Relaxed structures from a DFT study of interstitial F at the coincidence interface of RuAl(110) with Ta-terminated WC-type TaN(0001)

They can include metastable forms and reference structures, such as a clean host or a free molecule. Learned potentials proposed many of the starting structures, and made any amorphous part.

A slab (Al72FN60Ru72Ta80), relaxed in r2SCAN with the first 64 atoms held:
285
Lattice="5.9655 8.4365 0 -11.931 8.4365 0 0 0 34.61" pbc="T T F"
N -7.121 5.087 13.635
N -4.138 9.305 13.635
N 0.288 2.91 13.717
N -2.124 4.574 13.695
N 0.577 5.854 13.723
N -4.454 6.329 13.667
N -9.497 6.762 13.686
N 3.271 7.128 13.717
N -1.829 7.568 13.686
N -6.803 8.029 13.68
N 0.858 8.792 13.695
N -9.223 9.69 13.701
N 3.56 10.072 13.723
N -1.472 10.547 13.667
N -6.514 10.981 13.686
N 1.154 11.786 13.686
N -3.82 12.247 13.68
N -8.938 12.615 13.714
N -6.24 13.908 13.701
N -5.955 16.833 13.714
Ta -5.48 4.962 15.148
Ta -7.744 6.663 15.117
Ta -5.074 7.925 15.134
Ta -2.498 9.18 15.148
Ta -4.761 10.881 15.117
Ta -2.091 12.143 15.134
Ta -0.699 1.495 15.214
Ta -3.192 3.158 15.166
Ta -0.463 4.375 15.161
Ta 2.284 5.713 15.214
Ta -2.798 6.119 15.161
Ta -0.21 7.376 15.166
Ta -10.173 8.265 15.16
Ta 2.52 8.593 15.161
Ta -7.499 9.578 15.185
Ta 0.185 10.337 15.161
Ta -9.926 11.238 15.174
Ta -7.19 12.484 15.16
Ta -4.517 13.796 15.185
Ta -6.944 15.456 15.174
Ru -2.602 7.623 17.318
Ru 0.381 11.841 17.318
Ru 0.407 3.446 17.375
Ru -8.766 7.546 17.354
Ru -5.931 7.513 17.41
Ru 3.39 7.664 17.375
Ru -2.948 11.731 17.41
Ru -5.783 11.764 17.354
Ru -8.652 11.877 17.371
Ru -5.669 16.095 17.371
Ru -2.416 3.528 17.461
Ru 0.566 7.746 17.461
Al -7.264 5.331 17.554
Al -4.137 5.532 17.618
Al -1.043 5.674 17.604
Al -4.282 9.549 17.554
Al -10.13 9.738 17.606
Al -1.155 9.75 17.618
Al 1.939 9.892 17.604
Al -7.148 13.956 17.606
Al -1.139 1.342 17.839
Al 1.844 5.56 17.839
Al -7.227 9.692 17.823
Al -4.244 13.91 17.823
F 0.297 2.919 5.182
Ta -0.715 1.488 6.521
Ta -3.111 3.212 6.519
Ta -0.411 4.515 6.521
Ta -5.462 4.907 6.503
Ta 2.309 5.765 6.525
Ta -2.773 6.162 6.512
Ta -7.84 6.593 6.503
Ta -0.095 7.419 6.517
Ta -5.157 7.863 6.497
Ta -10.22 8.246 6.52
Ta 2.592 8.697 6.523
Ta -2.476 9.12 6.503
Ta -7.552 9.547 6.514
Ta 0.201 10.378 6.506
Ta -4.863 10.812 6.504
Ta -9.892 11.223 6.521
Ta -2.18 12.074 6.503
Ta -7.259 12.491 6.518
Ta -4.567 13.757 6.507
Ta -6.951 15.449 6.524
N 0.302 2.927 7.956
N -2.08 4.624 7.978
N 0.593 5.882 7.983
N -4.465 6.311 7.97
N 3.282 7.141 7.992
N -1.782 7.573 7.978
N -6.848 8.001 7.971
N 0.899 8.833 7.981
N -4.164 9.267 7.97
N -9.231 9.689 7.979
N 3.583 10.087 7.983
N -1.482 10.528 7.972
N -6.551 10.953 7.979
N 1.204 11.789 7.977
N -3.867 12.22 7.973
N -8.937 12.626 7.984
N -1.182 13.485 7.971
N -6.255 13.901 7.983
N -3.572 15.174 7.978
N -5.97 16.847 7.983
Ta -0.692 1.522 9.396
Ta -3.071 3.209 9.39
Ta -0.393 4.474 9.393
Ta -5.455 4.907 9.375
Ta 2.289 5.738 9.4
Ta -2.774 6.169 9.384
Ta -7.841 6.601 9.376
Ta -0.095 7.429 9.393
Ta -5.156 7.864 9.372
Ta -10.233 8.286 9.39
Ta 2.589 8.689 9.399
Ta -2.473 9.125 9.376
Ta -7.542 9.552 9.387
Ta 0.209 10.385 9.382
Ta -4.857 10.819 9.376
Ta -9.936 11.229 9.393
Ta -2.173 12.083 9.373
Ta -7.247 12.499 9.393
Ta -4.562 13.77 9.385
Ta -6.955 15.446 9.399
N 0.299 2.921 10.84
N -2.085 4.609 10.833
N -7.142 5.056 10.812
N 0.599 5.871 10.842
N -4.462 6.314 10.817
N 3.28 7.138 10.846
N -1.784 7.57 10.827
N -6.844 8.014 10.82
N 0.896 8.828 10.834
N -4.159 9.274 10.813
N -9.233 9.689 10.837
N 3.584 10.09 10.842
N -1.479 10.533 10.818
N -6.55 10.957 10.829
N 1.2 11.788 10.824
N -3.861 12.233 10.82
N -8.944 12.634 10.844
N -6.249 13.906 10.837
N -3.568 15.177 10.826
N -5.961 16.854 10.844
Ta -0.701 1.511 12.302
Ta -3.089 3.194 12.277
Ta -0.406 4.462 12.285
Ta -5.452 4.913 12.257
Ta 2.282 5.729 12.303
Ta -2.781 6.158 12.268
Ta -7.831 6.614 12.25
Ta -0.107 7.412 12.278
Ta -5.145 7.877 12.251
Ta -10.227 8.288 12.277
Ta 2.577 8.68 12.287
Ta -2.47 9.132 12.257
Ta -7.533 9.563 12.281
Ta 0.202 10.377 12.268
Ta -4.848 10.832 12.251
Ta -9.938 11.224 12.285
Ta -2.162 12.095 12.251
Ta -7.245 12.505 12.278
Ta -4.55 13.782 12.281
Ta -6.955 15.442 12.286
Al -4.138 3.452 19.609
Ru -5.681 5.508 19.606
Ru -2.642 5.547 19.636
Al -4.176 7.597 19.6
Al -1.155 7.671 19.609
Ru -2.698 9.726 19.606
Ru 0.341 9.765 19.636
Al -1.193 11.815 19.6
Ru 0.362 1.302 19.729
Al -1.113 3.433 19.714
Al 1.817 3.443 19.68
Ru 3.344 5.52 19.729
Ru 0.319 5.559 19.703
Al -10.144 7.587 19.671
Al -7.214 7.599 19.697
Al 1.87 7.651 19.714
Al 4.8 7.661 19.679
Ru -8.698 9.729 19.715
Ru -5.662 9.686 19.665
Ru 3.301 9.777 19.703
Al -7.161 11.806 19.671
Al -4.231 11.817 19.697
Ru -5.715 13.948 19.715
Ru -2.679 13.905 19.665
Al -4.165 5.524 21.743
Ru -2.668 7.633 21.739
Al -1.182 9.742 21.743
Ru 0.315 11.852 21.739
Al -1.165 1.315 21.815
Ru -2.672 3.422 21.77
Ru 0.326 3.427 21.802
Al -7.143 5.506 21.776
Al -1.186 5.531 21.799
Al 1.818 5.534 21.815
Ru -8.65 7.611 21.789
Ru -5.655 7.616 21.761
Ru 0.31 7.641 21.77
Ru 3.309 7.645 21.802
Al -7.153 9.721 21.794
Al -4.16 9.725 21.776
Al 1.797 9.749 21.799
Ru -8.635 11.841 21.795
Ru -5.667 11.83 21.789
Ru -2.672 11.834 21.761
Al -4.17 13.939 21.794
Ru -5.653 16.06 21.795
Al -10.131 9.736 21.853
Al -7.148 13.954 21.854
Ru 0.308 1.306 23.931
Al -4.169 3.411 23.87
Al -1.181 3.42 23.89
Al 1.809 3.412 23.908
Ru -5.648 5.52 23.886
Ru -2.681 5.522 23.892
Ru 0.314 5.528 23.909
Ru 3.291 5.525 23.931
Al -10.13 7.627 23.904
Al -7.145 7.62 23.882
Al -4.157 7.631 23.864
Al -1.186 7.63 23.87
Al 1.802 7.638 23.89
Al 4.792 7.63 23.908
Ru -8.629 9.733 23.923
Ru -5.655 9.73 23.899
Ru -2.665 9.739 23.886
Ru 0.302 9.741 23.892
Ru 3.296 9.746 23.909
Al -7.148 11.845 23.904
Al -4.162 11.839 23.882
Al -1.174 11.849 23.864
Ru -2.672 13.949 23.899
Ru -5.647 13.951 23.923
Al -1.186 1.304 26.022
Ru -2.676 3.417 25.983
Ru 0.309 3.414 25.997
Al -7.143 5.519 25.995
Al -4.165 5.521 25.998
Al -1.182 5.523 26.002
Al 1.797 5.522 26.022
Ru -8.633 7.626 25.993
Ru -5.651 7.626 25.978
Ru -2.673 7.63 25.975
Ru 0.307 7.635 25.984
Ru 3.292 7.633 25.997
Al -10.124 9.739 26.025
Al -7.14 9.737 26.015
Al -4.16 9.737 25.995
Al -1.182 9.739 25.998
Al 1.801 9.741 26.002
Ru -8.635 11.849 26.004
Ru -5.65 11.844 25.993
Ru -2.668 11.845 25.978
Ru 0.31 11.848 25.975
Al -7.141 13.957 26.025
Al -4.158 13.955 26.015
Ru -5.652 16.067 26.004
Ru 0.308 1.301 28.111
Al -4.167 3.411 28.069
Al -1.188 3.408 28.077
Al 1.8 3.409 28.087
Ru -5.655 5.519 28.089
Ru -2.674 5.521 28.091
Ru 0.303 5.52 28.104
Ru 3.291 5.519 28.111
Al -10.121 7.631 28.086
Al -7.137 7.632 28.073
Al -4.161 7.627 28.066
Al -1.184 7.63 28.069
Al 1.795 7.626 28.077
Al 4.782 7.627 28.087
Ru -8.629 9.738 28.11
Ru -5.644 9.738 28.097
Ru -2.672 9.737 28.089
Ru 0.309 9.739 28.091
Ru 3.285 9.738 28.104
Al -7.139 11.849 28.086
Al -1.178 11.845 28.066
Al -4.154 11.85 28.073
Ru -5.647 13.956 28.11
Ru -2.661 13.956 28.097

A slab (Al72FN60Ru72Ta80), relaxed in r2SCAN with the first 64 atoms held:
285
Lattice="5.9655 8.4365 0 -11.931 8.4365 0 0 0 34.61" pbc="T T F"
N -7.121 5.087 13.635
N -4.138 9.305 13.635
N 0.288 2.91 13.717
N -2.124 4.574 13.695
N 0.577 5.854 13.723
N -4.454 6.329 13.667
N -9.497 6.762 13.686
N 3.271 7.128 13.717
N -1.829 7.568 13.686
N -6.803 8.029 13.68
N 0.858 8.792 13.695
N -9.223 9.69 13.701
N 3.56 10.072 13.723
N -1.472 10.547 13.667
N -6.514 10.981 13.686
N 1.154 11.786 13.686
N -3.82 12.247 13.68
N -8.938 12.615 13.714
N -6.24 13.908 13.701
N -5.955 16.833 13.714
Ta -5.48 4.962 15.148
Ta -7.744 6.663 15.117
Ta -5.074 7.925 15.134
Ta -2.498 9.18 15.148
Ta -4.761 10.881 15.117
Ta -2.091 12.143 15.134
Ta -0.699 1.495 15.214
Ta -3.192 3.158 15.166
Ta -0.463 4.375 15.161
Ta 2.284 5.713 15.214
Ta -2.798 6.119 15.161
Ta -0.21 7.376 15.166
Ta -10.173 8.265 15.16
Ta 2.52 8.593 15.161
Ta -7.499 9.578 15.185
Ta 0.185 10.337 15.161
Ta -9.926 11.238 15.174
Ta -7.19 12.484 15.16
Ta -4.517 13.796 15.185
Ta -6.944 15.456 15.174
Ru -2.602 7.623 17.318
Ru 0.381 11.841 17.318
Ru 0.407 3.446 17.375
Ru -8.766 7.546 17.354
Ru -5.931 7.513 17.41
Ru 3.39 7.664 17.375
Ru -2.948 11.731 17.41
Ru -5.783 11.764 17.354
Ru -8.652 11.877 17.371
Ru -5.669 16.095 17.371
Ru -2.416 3.528 17.461
Ru 0.566 7.746 17.461
Al -7.264 5.331 17.554
Al -4.137 5.532 17.618
Al -1.043 5.674 17.604
Al -4.282 9.549 17.554
Al -10.13 9.738 17.606
Al -1.155 9.75 17.618
Al 1.939 9.892 17.604
Al -7.148 13.956 17.606
Al -1.139 1.342 17.839
Al 1.844 5.56 17.839
Al -7.227 9.692 17.823
Al -4.244 13.91 17.823
F -8.539 8.15 5.02
Ta -0.675 1.523 6.526
Ta 1.979 2.817 6.538
Ta -3.073 3.208 6.509
Ta -0.395 4.478 6.522
Ta -5.465 4.915 6.505
Ta 2.294 5.75 6.524
Ta -2.769 6.159 6.511
Ta -7.858 6.597 6.479
Ta -0.088 7.43 6.513
Ta -5.132 7.851 6.517
Ta -10.229 8.272 6.492
Ta 2.596 8.696 6.518
Ta -2.469 9.122 6.504
Ta -7.56 9.537 6.481
Ta 0.211 10.385 6.505
Ta -4.875 10.791 6.508
Ta -2.183 12.087 6.503
Ta -7.269 12.482 6.521
Ta -4.59 13.734 6.523
Ta -6.942 15.448 6.523
N 0.302 2.929 7.998
N -2.081 4.614 7.984
N 0.603 5.882 7.99
N -4.462 6.308 7.977
N 3.289 7.148 7.989
N -1.778 7.572 7.977
N -6.849 8.001 7.967
N 0.904 8.835 7.981
N -4.164 9.264 7.974
N -9.242 9.687 7.981
N 3.588 10.097 7.986
N -1.481 10.53 7.968
N -6.561 10.944 7.968
N 1.201 11.79 7.973
N -3.872 12.215 7.974
N -8.945 12.636 7.996
N -1.187 13.488 7.959
N -6.261 13.898 7.988
N -3.576 15.165 7.973
N -5.954 16.85 7.98
Ta -0.691 1.524 9.401
Ta -3.075 3.21 9.389
Ta -0.392 4.475 9.399
Ta -5.456 4.905 9.374
Ta 2.293 5.745 9.403
Ta -2.773 6.166 9.384
Ta -7.842 6.598 9.366
Ta -0.091 7.43 9.39
Ta -5.157 7.862 9.376
Ta -10.233 8.281 9.383
Ta 2.592 8.694 9.396
Ta -2.471 9.125 9.376
Ta -7.546 9.549 9.376
Ta 0.21 10.386 9.38
Ta -4.859 10.816 9.376
Ta -9.937 11.23 9.402
Ta -2.175 12.081 9.372
Ta -7.251 12.499 9.393
Ta -4.563 13.768 9.387
Ta -6.953 15.447 9.397
N 0.298 2.922 10.849
N -2.086 4.61 10.836
N -7.144 5.056 10.81
N 0.6 5.874 10.844
N -4.462 6.312 10.819
N 3.283 7.141 10.847
N -1.783 7.57 10.826
N -6.846 8.013 10.816
N 0.897 8.829 10.834
N -4.159 9.273 10.814
N -9.232 9.686 10.835
N 3.583 10.091 10.843
N -1.479 10.532 10.817
N -6.552 10.954 10.827
N 1.199 11.788 10.825
N -3.861 12.23 10.821
N -8.943 12.636 10.847
N -6.251 13.906 10.839
N -3.568 15.175 10.824
N -5.958 16.853 10.844
Ta -7.831 6.614 12.248
Ta -0.7 1.511 12.303
Ta -3.09 3.195 12.277
Ta -0.406 4.463 12.287
Ta -5.453 4.913 12.256
Ta 2.282 5.73 12.304
Ta -2.781 6.159 12.268
Ta -0.107 7.413 12.278
Ta -5.146 7.876 12.251
Ta -10.227 8.287 12.275
Ta 2.577 8.681 12.286
Ta -2.47 9.132 12.257
Ta -7.534 9.562 12.278
Ta 0.201 10.377 12.267
Ta -4.848 10.832 12.25
Ta -9.938 11.224 12.287
Ta -2.162 12.095 12.25
Ta -7.244 12.505 12.278
Ta -4.55 13.781 12.28
Ta -6.955 15.443 12.286
Al -4.138 3.452 19.609
Ru -5.68 5.508 19.606
Ru -2.642 5.546 19.636
Al -4.176 7.596 19.6
Al -1.155 7.67 19.609
Ru -2.698 9.726 19.606
Ru 0.341 9.765 19.636
Al -1.193 11.814 19.6
Ru 0.362 1.301 19.729
Al -1.113 3.433 19.714
Al 1.818 3.442 19.68
Ru 3.344 5.52 19.729
Ru 0.319 5.558 19.703
Al -10.144 7.587 19.671
Al -7.213 7.599 19.697
Al 1.87 7.651 19.714
Al 4.8 7.66 19.679
Ru -8.698 9.729 19.715
Ru -5.662 9.686 19.665
Ru 3.301 9.777 19.703
Al -7.161 11.805 19.671
Al -4.231 11.817 19.697
Ru -5.715 13.947 19.715
Ru -2.679 13.904 19.665
Al -4.165 5.523 21.743
Ru -2.668 7.633 21.739
Al -1.182 9.741 21.743
Ru 0.315 11.851 21.739
Al -1.165 1.315 21.815
Ru -2.672 3.422 21.77
Ru 0.327 3.426 21.802
Al -7.143 5.505 21.776
Al -1.186 5.53 21.799
Al 1.818 5.533 21.815
Ru -8.65 7.611 21.789
Ru -5.655 7.615 21.761
Ru 0.311 7.64 21.77
Ru 3.309 7.644 21.802
Al -7.152 9.72 21.794
Al -4.16 9.724 21.776
Al 1.797 9.749 21.799
Ru -8.635 11.841 21.795
Ru -5.667 11.829 21.789
Ru -2.672 11.833 21.761
Al -4.17 13.938 21.794
Ru -5.653 16.059 21.795
Al -10.131 9.735 21.854
Al -7.148 13.954 21.854
Ru 0.308 1.305 23.932
Al -4.168 3.41 23.87
Al -1.181 3.419 23.89
Al 1.81 3.411 23.908
Ru -5.648 5.519 23.886
Ru -2.68 5.521 23.892
Ru 0.314 5.527 23.91
Ru 3.291 5.523 23.932
Al -10.13 7.625 23.904
Al -7.144 7.619 23.883
Al -4.157 7.63 23.864
Al -1.186 7.628 23.87
Al 1.802 7.637 23.89
Al 4.793 7.629 23.908
Ru -8.629 9.731 23.923
Ru -5.655 9.729 23.899
Ru -2.665 9.737 23.886
Ru 0.302 9.739 23.892
Ru 3.297 9.745 23.91
Al -7.147 11.844 23.904
Al -4.162 11.837 23.883
Al -1.174 11.848 23.864
Ru -5.646 13.949 23.923
Ru -2.672 13.947 23.899
Al -1.186 1.302 26.023
Ru -2.675 3.415 25.984
Ru 0.309 3.413 25.997
Al -7.143 5.517 25.995
Al -4.165 5.519 25.998
Al -1.182 5.521 26.002
Al 1.797 5.521 26.023
Ru -8.633 7.624 25.993
Ru -5.65 7.625 25.978
Ru -2.672 7.628 25.975
Ru 0.308 7.633 25.984
Ru 3.292 7.631 25.997
Al -10.124 9.737 26.026
Al -7.14 9.735 26.015
Al -4.16 9.735 25.995
Al -1.182 9.737 25.998
Al 1.801 9.739 26.002
Ru -8.634 11.847 26.005
Ru -5.65 11.842 25.993
Ru -2.668 11.843 25.978
Ru 0.31 11.846 25.975
Al -7.141 13.956 26.026
Al -4.157 13.954 26.015
Ru -5.652 16.065 26.005
Ru 0.309 1.298 28.111
Al -4.167 3.409 28.069
Al -1.187 3.406 28.077
Al 1.8 3.407 28.087
Ru -5.654 5.517 28.089
Ru -2.674 5.519 28.092
Ru 0.303 5.518 28.104
Ru 3.291 5.517 28.111
Al -10.121 7.629 28.087
Al -7.137 7.63 28.073
Al -4.161 7.625 28.067
Al -1.184 7.628 28.069
Al 1.796 7.624 28.077
Al 4.783 7.625 28.087
Ru -8.629 9.736 28.111
Ru -5.643 9.735 28.097
Ru -2.672 9.735 28.089
Ru 0.309 9.737 28.092
Ru 3.286 9.736 28.104
Al -7.138 11.847 28.087
Al -4.154 11.848 28.073
Al -1.178 11.843 28.067
Ru -5.647 13.954 28.111
Ru -2.661 13.954 28.097

A slab (Al72FN60Ru72Ta80), relaxed in r2SCAN with the first 64 atoms held:
285
Lattice="5.9655 8.4365 0 -11.931 8.4365 0 0 0 34.61" pbc="T T F"
N -7.121 5.087 13.635
N -4.138 9.305 13.635
N 0.288 2.91 13.717
N -2.124 4.574 13.695
N 0.577 5.854 13.723
N -4.454 6.329 13.667
N -9.497 6.762 13.686
N 3.271 7.128 13.717
N -1.829 7.568 13.686
N -6.803 8.029 13.68
N 0.858 8.792 13.695
N -9.223 9.69 13.701
N 3.56 10.072 13.723
N -1.472 10.547 13.667
N -6.514 10.981 13.686
N 1.154 11.786 13.686
N -3.82 12.247 13.68
N -8.938 12.615 13.714
N -6.24 13.908 13.701
N -5.955 16.833 13.714
Ta -5.48 4.962 15.148
Ta -7.744 6.663 15.117
Ta -5.074 7.925 15.134
Ta -2.498 9.18 15.148
Ta -4.761 10.881 15.117
Ta -2.091 12.143 15.134
Ta -0.699 1.495 15.214
Ta -3.192 3.158 15.166
Ta -0.463 4.375 15.161
Ta 2.284 5.713 15.214
Ta -2.798 6.119 15.161
Ta -0.21 7.376 15.166
Ta -10.173 8.265 15.16
Ta 2.52 8.593 15.161
Ta -7.499 9.578 15.185
Ta 0.185 10.337 15.161
Ta -9.926 11.238 15.174
Ta -7.19 12.484 15.16
Ta -4.517 13.796 15.185
Ta -6.944 15.456 15.174
Ru -2.602 7.623 17.318
Ru 0.381 11.841 17.318
Ru 0.407 3.446 17.375
Ru -8.766 7.546 17.354
Ru -5.931 7.513 17.41
Ru 3.39 7.664 17.375
Ru -2.948 11.731 17.41
Ru -5.783 11.764 17.354
Ru -8.652 11.877 17.371
Ru -5.669 16.095 17.371
Ru -2.416 3.528 17.461
Ru 0.566 7.746 17.461
Al -7.264 5.331 17.554
Al -4.137 5.532 17.618
Al -1.043 5.674 17.604
Al -4.282 9.549 17.554
Al -10.13 9.738 17.606
Al -1.155 9.75 17.618
Al 1.939 9.892 17.604
Al -7.148 13.956 17.606
Al -1.139 1.342 17.839
Al 1.844 5.56 17.839
Al -7.227 9.692 17.823
Al -4.244 13.91 17.823
F -5.174 7.838 4.42
Ta -5.166 7.85 6.298
Ta -0.692 1.522 6.523
Ta -3.075 3.215 6.509
Ta -0.383 4.478 6.524
Ta -5.461 4.849 6.509
Ta 2.295 5.746 6.524
Ta -2.748 6.13 6.516
Ta -7.893 6.575 6.51
Ta -0.089 7.426 6.524
Ta -10.229 8.281 6.511
Ta 2.598 8.694 6.521
Ta -2.444 9.138 6.511
Ta -7.59 9.559 6.518
Ta 0.21 10.37 6.52
Ta -4.857 10.848 6.512
Ta -9.937 11.238 6.525
Ta -2.187 12.063 6.506
Ta -7.255 12.499 6.525
Ta -4.578 13.764 6.521
Ta -6.956 15.452 6.521
N 0.305 2.931 7.993
N -2.08 4.619 7.985
N 0.606 5.88 7.993
N -4.464 6.303 7.951
N 3.288 7.149 7.995
N -1.775 7.568 7.98
N -6.855 8 7.952
N 0.904 8.832 7.988
N -4.162 9.269 7.954
N -9.237 9.688 7.986
N 3.587 10.098 7.989
N -1.483 10.517 7.975
N -6.558 10.958 7.981
N 1.197 11.787 7.979
N -3.876 12.215 7.976
N -8.944 12.637 7.994
N -1.189 13.474 7.971
N -6.258 13.905 7.99
N -3.57 15.167 7.98
N -5.96 16.855 7.99
Ta -5.158 7.861 9.342
Ta -0.69 1.525 9.402
Ta -3.074 3.209 9.391
Ta -0.391 4.475 9.4
Ta -5.457 4.907 9.371
Ta 2.293 5.744 9.404
Ta -2.776 6.168 9.379
Ta -7.839 6.599 9.371
Ta -0.09 7.428 9.395
Ta -10.233 8.283 9.391
Ta 2.592 8.693 9.399
Ta -2.476 9.12 9.373
Ta -7.542 9.55 9.382
Ta 0.209 10.383 9.388
Ta -4.861 10.814 9.374
Ta -9.935 11.231 9.401
Ta -2.176 12.079 9.376
Ta -7.25 12.502 9.396
Ta -4.563 13.769 9.39
Ta -6.952 15.45 9.4
N 0.299 2.922 10.849
N -2.087 4.609 10.835
N -7.143 5.054 10.812
N 0.6 5.872 10.846
N -4.464 6.316 10.809
N 3.283 7.141 10.849
N -1.785 7.569 10.827
N -6.84 8.012 10.811
N 0.897 8.828 10.837
N -4.163 9.269 10.805
N -9.232 9.687 10.838
N 3.583 10.092 10.844
N -1.48 10.531 10.819
N -6.551 10.956 10.829
N 1.199 11.789 10.826
N -3.862 12.231 10.821
N -8.943 12.636 10.848
N -6.249 13.907 10.841
N -3.568 15.176 10.828
N -5.96 16.854 10.846
Ta -7.83 6.614 12.248
Ta -5.146 7.876 12.242
Ta -4.848 10.831 12.249
Ta -0.7 1.511 12.304
Ta -3.09 3.195 12.278
Ta -0.406 4.463 12.287
Ta -5.453 4.914 12.255
Ta 2.282 5.729 12.305
Ta -2.783 6.159 12.266
Ta -0.108 7.413 12.279
Ta -10.226 8.287 12.278
Ta 2.577 8.681 12.287
Ta -2.471 9.131 12.255
Ta -7.533 9.562 12.279
Ta 0.201 10.377 12.269
Ta -9.938 11.224 12.287
Ta -2.163 12.094 12.252
Ta -7.244 12.505 12.279
Ta -4.55 13.781 12.282
Ta -6.955 15.443 12.287
Al -4.138 3.449 19.609
Ru -5.681 5.505 19.606
Ru -2.642 5.544 19.636
Al -4.177 7.594 19.599
Al -1.155 7.668 19.609
Ru -2.698 9.723 19.606
Ru 0.34 9.762 19.636
Al -1.194 11.812 19.599
Ru 0.361 1.298 19.729
Al -1.113 3.43 19.715
Al 1.817 3.439 19.679
Ru 3.344 5.516 19.729
Ru 0.318 5.555 19.703
Al -10.144 7.584 19.671
Al -7.214 7.596 19.697
Al 1.869 7.648 19.714
Al 4.8 7.658 19.679
Ru -8.698 9.726 19.715
Ru -5.662 9.683 19.665
Ru 3.301 9.773 19.703
Al -7.162 11.802 19.671
Al -4.231 11.814 19.697
Ru -5.716 13.944 19.715
Ru -2.679 13.901 19.665
Al -4.166 5.518 21.742
Ru -2.669 7.627 21.739
Al -1.183 9.736 21.742
Ru 0.314 11.846 21.738
Al -1.166 1.309 21.815
Ru -2.673 3.416 21.77
Ru 0.326 3.42 21.802
Al -7.144 5.5 21.776
Al -1.187 5.525 21.799
Al 1.817 5.527 21.815
Ru -8.651 7.605 21.789
Ru -5.656 7.61 21.761
Ru 0.31 7.635 21.77
Ru 3.308 7.639 21.802
Al -7.153 9.714 21.794
Al -4.161 9.718 21.776
Al 1.796 9.743 21.799
Ru -8.636 11.835 21.795
Ru -5.668 11.823 21.789
Ru -2.673 11.828 21.761
Al -4.171 13.933 21.794
Ru -5.654 16.053 21.795
Al -10.132 9.73 21.853
Al -7.149 13.948 21.853
Ru 0.307 1.297 23.931
Al -4.17 3.402 23.87
Al -1.182 3.411 23.89
Al 1.808 3.403 23.908
Ru -5.649 5.511 23.886
Ru -2.682 5.514 23.892
Ru 0.312 5.519 23.909
Ru 3.29 5.516 23.931
Al -10.131 7.618 23.903
Al -7.146 7.612 23.882
Al -4.158 7.622 23.864
Al -1.187 7.621 23.87
Al 1.801 7.629 23.89
Al 4.791 7.621 23.907
Ru -8.631 9.724 23.923
Ru -5.656 9.722 23.899
Ru -2.667 9.73 23.886
Ru 0.301 9.732 23.892
Ru 3.295 9.738 23.909
Al -7.149 11.836 23.903
Al -4.163 11.83 23.882
Al -1.176 11.841 23.864
Ru -5.648 13.942 23.923
Ru -2.674 13.94 23.899
Al -1.187 1.294 26.022
Ru -2.677 3.406 25.983
Ru 0.308 3.404 25.996
Al -7.144 5.509 25.995
Al -4.166 5.51 25.997
Al -1.183 5.512 26.002
Al 1.795 5.512 26.022
Ru -8.634 7.615 25.993
Ru -5.652 7.616 25.978
Ru -2.674 7.619 25.974
Ru 0.306 7.625 25.983
Ru 3.29 7.622 25.996
Al -10.125 9.729 26.025
Al -7.142 9.727 26.015
Al -4.162 9.727 25.995
Al -1.184 9.728 25.997
Al 1.8 9.731 26.002
Ru -8.636 11.838 26.004
Ru -5.651 11.834 25.993
Ru -2.669 11.834 25.978
Ru 0.309 11.837 25.974
Al -7.143 13.947 26.025
Al -4.159 13.945 26.015
Ru -5.653 16.057 26.004
Ru 0.307 1.289 28.111
Al -4.169 3.399 28.069
Al -1.189 3.396 28.077
Al 1.798 3.397 28.087
Ru -5.656 5.507 28.088
Ru -2.676 5.508 28.091
Ru 0.301 5.508 28.104
Ru 3.29 5.507 28.111
Al -10.123 7.619 28.086
Al -7.139 7.62 28.073
Al -4.162 7.615 28.066
Al -1.186 7.618 28.069
Al 1.794 7.614 28.077
Al 4.781 7.615 28.087
Ru -8.631 9.726 28.11
Ru -5.645 9.726 28.097
Ru -2.674 9.725 28.088
Ru 0.307 9.727 28.091
Ru 3.284 9.726 28.104
Al -7.14 11.837 28.086
Al -4.156 11.838 28.073
Al -1.18 11.833 28.066
Ru -5.648 13.944 28.11
Ru -2.662 13.944 28.097
